Relaxed crystal structures

KNiFeF6 (Pmmm), relaxed in r2SCAN+U:
{"group": "Pmmm", "cell": {"a": 5.634, "b": 5.522, "c": 3.96}, "sites": [["K", "1g", 0, 0.5, 0.5], ["Ni", "1a", 0, 0, 0], ["Fe", "1f", 0.5, 0.5, 0], ["F", "4y", 0.2491, 0.264, 0], ["F", "1c", 0, 0, 0.5], ["F", "1h", 0.5, 0.5, 0.5]]}

K2NiPdF6 (P4/m), relaxed in r2SCAN+U:
{"group": "P4/m", "cell": {"a": 5.812, "c": 4.184}, "sites": [["K", "2f", 0, 0.5, 0.5], ["Ni", "1a", 0, 0, 0], ["Pd", "1c", 0.5, 0.5, 0], ["F", "4j", 0.2097, 0.2677, 0], ["F", "1b", 0, 0, 0.5], ["F", "1d", 0.5, 0.5, 0.5]]}

KNiFeF6 (P312), relaxed in r2SCAN+U:
{"group": "P312", "cell": {"a": 5.263, "c": 5.719}, "sites": [["K", "1a", 0, 0, 0], ["Ni", "1d", "1/3", "2/3", 0.5], ["Fe", "1f", "2/3", "1/3", 0.5], ["F", "6l", 0.3787, 0.0092, 0.3106]]}

KNiFeF6 (Imma), relaxed in r2SCAN+U:
{"group": "Imma", "cell": {"a": 7.365, "b": 7.147, "c": 10.327}, "sites": [["K", "4e", 0, 0.25, 0.6638], ["Ni", "4a", 0, 0, 0], ["Fe", "4c", 0.25, 0.25, 0.25], ["F", "4e", 0, 0.25, 0.9223], ["F", "4e", 0, 0.25, 0.3165], ["F", "16j", 0.1978, 0.0548, 0.1283]]}

KNiFeF6 (F-43m), relaxed in r2SCAN+U:
{"group": "F-43m", "cell": {"a": 7.882}, "sites": [["K", "4c", 0.25, 0.25, 0.25], ["Ni", "4a", 0, 0, 0], ["Fe", "4b", 0.5, 0.5, 0.5], ["F", "24f", 0.254, 0, 0]]}
